Relaxed structures: R-3 La4Ti3O12(01-12) on P42/mnm MgF2(101)

1 cell of La4Ti3O12(01-12) on 2 of MgF2(101), with [2-1-10] along [10-1]; the film is strained by −1.0% and −1.0% in the plane and +1.0% along its normal. The learned potential PET-MAD placed the film on the substrate, for up to three pairs of terminations. DFT then relaxed up to 6 Å on each side of the interface, with the rest of the substrate held and the rest of the film rigid, and the same atoms of each slab alone.

The strained slab of R-3 La4Ti3O12(01-12) alone (16 La, 48 O and 12 Ti atoms), relaxed in r2SCAN+rVV10:
76
Lattice="0 5.495 0 -9.1727 0 0 0 0 30.24" pbc="T T F"
O -3.843 5.375 6.553
La -3.448 2.307 6.711
O -8.15 3.759 6.887
O -5.682 2.247 7.133
La -6.297 5.231 7.172
O -8.294 0.965 7.44
O -1.663 3.807 7.479
Ti -0.008 2.553 7.625
O -1.748 1.2 7.998
Ti -2.838 5.105 8.171
O -3.985 3.575 8.646
O -4.232 0.944 8.973
Ti -5.622 2.46 9.011
O -6.55 4.078 9.187
O -9.107 2.84 9.434
La -8.85 5.267 9.494
O -6.79 1.23 9.742
O -2.286 4.918 10.109
La -2.297 2.445 10.229
La -5.048 5.218 10.902
O -5.042 2.758 11.002
O -0.575 0.953 11.394
La -7.732 2.474 11.643
O -7.458 4.873 11.705
O -0.796 3.615 11.957
O -3.122 1.249 12.189
Ti -1.736 5.213 12.155
O -3.32 4 12.707
Ti -4.498 2.464 12.838
O -5.676 0.924 12.974
O -5.876 3.678 13.488
Ti -7.26 5.212 13.523
O -8.201 1.315 13.721
O -1.548 0.059 13.981
La -1.254 2.471 14.056
O -8.41 3.993 14.323
O -4.028 2.154 14.721
La -3.929 5.213 14.772
O -6.614 0.028 15.512
La -6.715 2.466 15.458
O -2.232 3.683 15.913
La -0.218 5.206 16.177
O -9.095 2.124 16.253
O -2.442 0.867 16.513
Ti -3.382 2.465 16.711
O -4.767 3.997 16.745
O -4.966 1.252 17.263
Ti -6.143 5.211 17.394
O -7.321 3.671 17.53
O -7.521 0.931 18.044
Ti -8.905 2.465 18.079
O -0.673 4.062 18.277
O -3.193 2.806 18.537
La -2.899 5.218 18.613
O -0.902 1.227 18.834
O -5.583 4.919 19.227
La -5.576 2.458 19.331
La -8.362 5.241 20.003
O -8.386 2.765 20.128
O -3.847 0.957 20.507
La -1.798 2.417 20.742
O -1.525 4.841 20.795
O -4.104 3.596 21.057
O -6.42 1.246 21.229
Ti -5.028 5.214 21.221
O -6.679 4.119 21.576
Ti -7.803 2.585 22.049
O -8.883 0.974 22.234
Ti -1.456 5.122 22.608
O -2.337 1.212 22.802
O -8.991 3.864 22.763
La -4.31 2.432 23.085
O -4.973 5.444 23.096
O -2.498 3.907 23.315
La -7.206 5.396 23.516
O -6.805 2.296 23.676
